Relaxed surfaces of Ag4Sn (I4/m)

Miller indices refer to the conventional cell with roughly a = 6.6 Å, c = 4.3 Å. A slab's termination, or an adsorbate's site, needn't be the most stable one. Unless it was free, the lattice is the bulk crystal's, which may come from another functional.

A (121) slab (12 Ag and 3 Sn atoms), relaxed in RPBE:
15
Lattice="5.2466 0 0 2.7424 7.6403 0 0 0 19.4022" pbc="T T F"
Sn 4.301 1.47 7.077
Ag 1.733 2.961 7.223
Ag 4.353 4.523 7.24
Ag 7.027 6.049 7.241
Ag 4.431 7.552 7.255
Ag 3.502 0 9.714
Ag 0.831 1.42 9.688
Ag 3.496 2.958 9.707
Sn 6.161 4.53 9.701
Ag 3.579 6.102 9.696
Ag 2.644 1.508 12.147
Ag 5.294 3.011 12.162
Ag 2.722 4.538 12.162
Ag 5.342 6.099 12.179
Sn 2.774 7.59 12.325

A (121) slab with H added as an adsorbate (12 Ag, 1 H and 3 Sn atoms), relaxed in RPBE with the first 10 atoms held:
16
Lattice="5.2466 0 0 -2.5042 7.6403 0 0 0 19.4022" pbc="T T F"
Sn 4.301 1.47 5.827
Ag 1.733 2.961 5.973
Ag -0.894 4.523 5.99
Ag 1.78 6.049 5.991
Ag -0.816 7.552 6.005
Ag 0.831 1.42 8.438
Ag -1.668 6.102 8.446
Ag 3.502 0 8.464
Ag 3.496 2.958 8.457
Sn 0.914 4.53 8.451
Ag 2.751 1.461 10.899
Ag 2.726 4.491 10.937
Sn 0.148 0.032 11.042
Ag 0.091 2.986 11.001
Ag 0.063 6.067 11.006
H 0.957 4.549 11.749

A (121) slab with H added as an adsorbate (12 Ag, 1 H and 3 Sn atoms), relaxed in RPBE with the first 10 atoms held:
16
Lattice="5.2466 0 0 -2.5042 7.6403 0 0 0 19.4022" pbc="T T F"
Sn 4.301 1.47 5.827
Ag 1.733 2.961 5.973
Ag -0.894 4.523 5.99
Ag 1.78 6.049 5.991
Ag -0.816 7.552 6.005
Ag 0.831 1.42 8.438
Ag -1.668 6.102 8.446
Ag 3.502 0 8.464
Ag 3.496 2.958 8.457
Sn 0.914 4.53 8.451
Ag 2.585 1.448 10.884
Ag 2.728 4.502 10.941
Ag 0.046 2.968 10.999
Ag 0.125 6.079 11.022
Sn 2.717 7.639 11.034
H -0.748 4.516 11.767

A (121) slab with H added as an adsorbate (12 Ag, 1 H and 3 Sn atoms), relaxed in RPBE with the first 10 atoms held:
16
Lattice="5.2466 0 0 -2.5042 7.6403 0 0 0 19.4022" pbc="T T F"
Sn 4.301 1.47 5.827
Ag 1.733 2.961 5.973
Ag -0.894 4.523 5.99
Ag 1.78 6.049 5.991
Ag -0.816 7.552 6.005
Ag 0.831 1.42 8.438
Ag -1.668 6.102 8.446
Ag 3.502 0 8.464
Ag 3.496 2.958 8.457
Sn 0.914 4.53 8.451
Ag 0.024 3.042 10.944
Ag 0.19 6.134 10.919
Ag 2.586 1.516 10.956
Ag 2.718 4.57 11.035
Sn -2.404 7.542 11.048
H 3.505 3.002 11.763

A (121) slab with H added as an adsorbate (12 Ag, 1 H and 3 Sn atoms), relaxed in RPBE with the first 10 atoms held:
16
Lattice="5.2466 0 0 -2.5042 7.6403 0 0 0 19.4022" pbc="T T F"
Sn 4.301 1.47 5.827
Ag 1.733 2.961 5.973
Ag -0.894 4.523 5.99
Ag 1.78 6.049 5.991
Ag -0.816 7.552 6.005
Ag 0.831 1.42 8.438
Ag -1.668 6.102 8.446
Ag 3.502 0 8.464
Ag 3.496 2.958 8.457
Sn 0.914 4.53 8.451
Ag 2.591 1.496 10.888
Ag 0.004 2.984 10.878
Ag 2.684 4.618 10.864
Ag 0.038 6.128 10.889
Sn 2.678 7.631 11.436
H 0.01 0.031 13.211
